Relaxed point defects in TiWC2 (R-3m)

Each is one defect in a periodic cell, named by the atoms that it adds and removes. Nearby atoms may have rearranged, and its site needn't be the most stable one. Unless it was free, the lattice is the bulk crystal's, which may come from another functional.

Cu in place of one Ti atom (C50CuTi24W25), relaxed in r2SCAN:
100
Lattice="-7.6473 -4.4152 5.0296 0 8.8303 5.0296 -7.6473 4.4152 -5.0296" pbc="T T T"
W -9.155 3.545 -2.527
W -6.139 3.545 -2.527
W -7.647 6.156 -2.527
C -12.242 1.763 -1.252
C -9.178 1.764 -1.256
C -6.116 1.764 -1.256
C -3.053 1.763 -1.252
C -10.709 4.415 -1.256
C -4.586 4.415 -1.256
C -9.178 7.067 -1.256
C -6.117 7.067 -1.256
C -7.647 9.72 -1.252
C -7.647 4.415 -1.25
Ti -12.272 0 0
Ti -9.198 0 0
Ti -6.096 0 0
Ti -3.023 0 0
Cu 0 0 0
Ti -7.647 2.633 0.005
Ti -1.512 2.618 0
Ti -10.703 2.651 -0.001
Ti -4.591 2.651 -0.001
Ti -9.19 5.306 0.005
Ti -6.104 5.306 0.005
Ti -3.048 5.28 0
Ti -7.647 7.944 -0.001
Ti -4.599 7.966 0
Ti -6.136 10.627 0
C -7.647 0.894 1.236
C -10.696 6.176 1.236
C -4.598 6.176 1.236
C -13.756 0.888 1.289
C -10.712 0.883 1.25
C -4.583 0.883 1.25
C -1.539 0.888 1.289
C -12.239 3.528 1.25
C -9.177 3.532 1.254
C -6.118 3.532 1.254
C -3.056 3.528 1.25
C -7.647 6.181 1.254
C -9.174 8.835 1.25
C -6.12 8.835 1.25
C -7.647 11.469 1.289
W -10.708 -0.887 2.515
W -4.586 -0.887 2.515
W -7.647 -0.82 2.49
W -12.181 1.797 2.54
W -9.181 1.759 2.515
W -6.114 1.759 2.515
W -3.113 1.797 2.54
W -13.769 4.415 2.515
W -10.715 4.415 2.515
W -7.647 4.415 2.515
W -4.58 4.415 2.515
W -1.525 4.415 2.515
W -12.181 7.033 2.49
W -3.113 7.033 2.49
W -9.181 7.071 2.515
W -6.114 7.071 2.515
W -10.708 9.717 2.515
W -7.647 9.651 2.54
W -4.586 9.717 2.515
C -7.647 -2.639 3.741
C -13.756 7.942 3.741
C -1.539 7.942 3.741
C -9.174 -0.005 3.779
C -6.12 -0.005 3.779
C -7.647 2.649 3.776
C -10.696 2.655 3.794
C -4.598 2.655 3.794
C -12.239 5.303 3.779
C -9.177 5.298 3.776
C -6.118 5.298 3.776
C -3.056 5.303 3.779
C -10.712 7.948 3.779
C -7.647 7.936 3.794
C -4.583 7.948 3.779
Ti -6.136 -1.797 5.03
Ti -7.647 0.886 5.03
Ti -4.599 0.864 5.03
Ti -9.19 3.524 5.024
Ti -6.104 3.524 5.024
Ti -3.048 3.551 5.03
Ti -10.703 6.18 5.03
Ti -7.647 6.197 5.024
Ti -4.591 6.18 5.03
Ti -1.512 6.212 5.03
C -7.647 -0.89 6.282
C -9.178 1.763 6.286
C -6.117 1.763 6.286
C -10.709 4.415 6.286
C -7.647 4.415 6.28
C -4.586 4.415 6.286
C -12.242 7.068 6.282
C -9.178 7.067 6.286
C -6.116 7.067 6.286
C -3.053 7.068 6.282
W -7.647 2.674 7.557
W -9.155 5.286 7.557
W -6.139 5.286 7.557

Cu in place of one W atom (C50CuTi25W24), relaxed in r2SCAN:
100
Lattice="-7.6473 -4.4152 5.0296 0 8.8303 5.0296 -7.6473 4.4152 -5.0296" pbc="T T T"
W -9.191 3.524 -2.504
W -6.099 3.526 -2.503
W -7.643 6.201 -2.503
C -12.244 1.761 -1.256
C -3.045 1.761 -1.255
C -7.645 9.728 -1.255
C -9.174 1.769 -1.241
C -6.115 1.769 -1.243
C -10.702 4.416 -1.241
C -7.645 4.417 -1.241
C -4.587 4.416 -1.242
C -9.173 7.065 -1.243
C -6.116 7.065 -1.242
Ti -15.292 0.002 0
Ti -12.234 0.001 0.001
Ti -9.177 0.001 0.002
Ti -6.113 0.001 0.001
Ti -3.057 0.001 0.001
Ti -13.763 2.65 0.001
Ti -10.736 2.632 -0.031
Ti -4.553 2.632 -0.032
Ti -1.527 2.65 0.001
Ti -7.645 2.669 0.045
Ti -12.235 5.297 0.002
Ti -9.159 5.29 0.045
Ti -6.132 5.29 0.048
Ti -10.703 7.951 0.001
Ti -7.645 7.986 -0.032
Ti -9.174 10.598 0.001
Ti -6.116 10.598 0.001
C -4.579 0.887 1.249
C -9.169 8.836 1.249
C -13.768 0.881 1.259
C -10.71 0.887 1.25
C -7.645 0.88 1.258
C -1.521 0.881 1.26
C -12.234 3.527 1.25
C -9.206 3.515 1.267
C -6.084 3.515 1.267
C -3.055 3.527 1.25
C -10.708 6.185 1.258
C -7.645 6.219 1.267
C -4.582 6.185 1.258
C -6.121 8.836 1.25
C -7.645 11.488 1.26
W -10.699 -0.875 2.515
W -7.645 -0.901 2.508
W -4.589 -0.874 2.516
W -12.25 1.758 2.524
W -9.169 1.776 2.516
W -6.118 1.775 2.514
W -3.042 1.758 2.524
W -13.755 4.418 2.515
W -10.694 4.417 2.516
Cu -7.645 4.416 2.515
W -4.594 4.417 2.516
W -1.535 4.418 2.515
W -12.25 7.075 2.508
W -9.169 7.059 2.514
W -6.119 7.059 2.516
W -3.042 7.074 2.507
W -10.698 9.708 2.516
W -7.646 9.732 2.524
W -4.589 9.708 2.515
C -7.645 -2.654 3.772
C -9.169 -0.003 3.782
C -6.121 -0.003 3.781
C -10.708 2.648 3.773
C -7.645 2.614 3.764
C -4.582 2.648 3.774
C -12.234 5.306 3.782
C -9.206 5.318 3.764
C -6.084 5.318 3.764
C -3.055 5.306 3.782
C -10.71 7.946 3.781
C -4.579 7.946 3.782
C -13.768 7.952 3.772
C -7.645 7.953 3.774
C -1.521 7.952 3.771
Ti -10.703 0.882 5.029
Ti -12.235 3.536 5.029
Ti -9.159 3.543 4.988
Ti -6.132 3.542 4.984
Ti -7.646 6.164 4.984
Ti -7.645 0.847 5.062
Ti -10.736 6.202 5.062
Ti -4.553 6.201 5.063
C -7.645 -0.895 6.288
C -9.173 1.768 6.274
C -6.116 1.768 6.273
C -10.703 4.417 6.274
C -7.645 4.417 6.272
C -4.587 4.417 6.274
C -12.244 7.072 6.288
C -9.174 7.064 6.273
C -6.115 7.064 6.274
C -3.045 7.072 6.287
W -7.643 2.631 7.535
W -9.19 5.31 7.535
W -6.1 5.309 7.534

Cu in place of one C atom (C49CuTi25W25), relaxed in r2SCAN:
100
Lattice="-7.6473 -4.4152 5.0296 0 8.8303 5.0296 -7.6473 4.4152 -5.0296" pbc="T T T"
Ti -7.647 4.415 -4.958
W -9.321 3.449 -2.606
W -5.974 3.449 -2.606
W -7.647 6.348 -2.606
C -12.239 1.764 -1.257
C -3.056 1.764 -1.257
C -7.647 9.717 -1.257
C -9.173 1.766 -1.243
C -6.121 1.766 -1.243
C -10.704 4.418 -1.243
Cu -7.647 4.415 -1.17
C -4.591 4.418 -1.243
C -9.178 7.061 -1.243
C -6.116 7.061 -1.243
Ti -10.679 2.665 0.006
Ti -4.616 2.665 0.006
Ti -7.647 7.916 0.006
Ti -7.647 2.479 0.128
Ti -9.324 5.383 0.128
Ti -5.971 5.383 0.128
C -7.647 0.836 1.262
C -13.768 0.881 1.258
C -10.712 0.883 1.257
C -4.583 0.883 1.257
C -1.526 0.881 1.258
C -12.238 3.527 1.257
C -9.181 3.529 1.258
C -6.113 3.529 1.258
C -3.056 3.527 1.257
C -10.747 6.205 1.262
C -7.647 6.187 1.258
C -4.548 6.205 1.262
C -9.174 8.835 1.257
C -6.121 8.835 1.257
C -7.647 11.483 1.258
W -10.72 -0.886 2.519
W -7.647 -0.877 2.493
W -4.574 -0.886 2.519
W -12.253 1.756 2.512
W -9.167 1.763 2.526
W -6.128 1.763 2.526
W -3.041 1.756 2.512
W -13.775 4.404 2.519
W -10.704 4.426 2.526
W -7.647 4.415 2.485
W -4.59 4.426 2.526
W -1.52 4.404 2.519
W -12.231 7.061 2.493
W -9.185 7.057 2.526
W -6.11 7.057 2.526
W -3.064 7.061 2.493
W -10.702 9.727 2.519
W -7.647 9.734 2.512
W -4.593 9.727 2.519
C -7.647 -2.657 3.776
C -9.177 -0.001 3.771
C -6.117 -0.001 3.771
C -7.647 2.649 3.778
C -10.704 2.65 3.766
C -4.591 2.65 3.766
C -12.237 5.298 3.771
C -9.177 5.298 3.778
C -6.118 5.298 3.778
C -3.058 5.298 3.771
C -10.707 7.948 3.771
C -7.647 7.945 3.766
C -4.588 7.948 3.771
C -13.772 7.951 3.776
C -1.522 7.951 3.776
Ti -9.185 -1.773 4.999
Ti -6.11 -1.773 4.999
Ti -10.689 0.875 5.028
Ti -4.605 0.875 5.028
Ti -9.165 3.539 5.014
Ti -6.13 3.539 5.014
Ti -12.234 3.551 5.028
Ti -3.06 3.551 5.028
Ti -13.775 6.177 4.999
Ti -7.647 6.167 5.014
Ti -1.52 6.177 4.999
Ti -12.237 8.841 4.999
Ti -9.192 8.82 5.028
Ti -6.103 8.82 5.028
Ti -3.057 8.841 4.999
Ti -7.647 0.882 5.061
Ti -10.707 6.182 5.061
Ti -4.588 6.182 5.061
C -7.647 -0.852 6.23
C -12.208 7.049 6.23
C -3.086 7.049 6.23
C -9.175 1.771 6.283
C -6.119 1.771 6.283
C -10.701 4.414 6.283
C -7.647 4.415 6.257
C -4.593 4.414 6.283
C -9.173 7.06 6.283
C -6.121 7.06 6.283
W -7.647 2.691 7.542
W -9.14 5.277 7.542
W -6.154 5.277 7.542
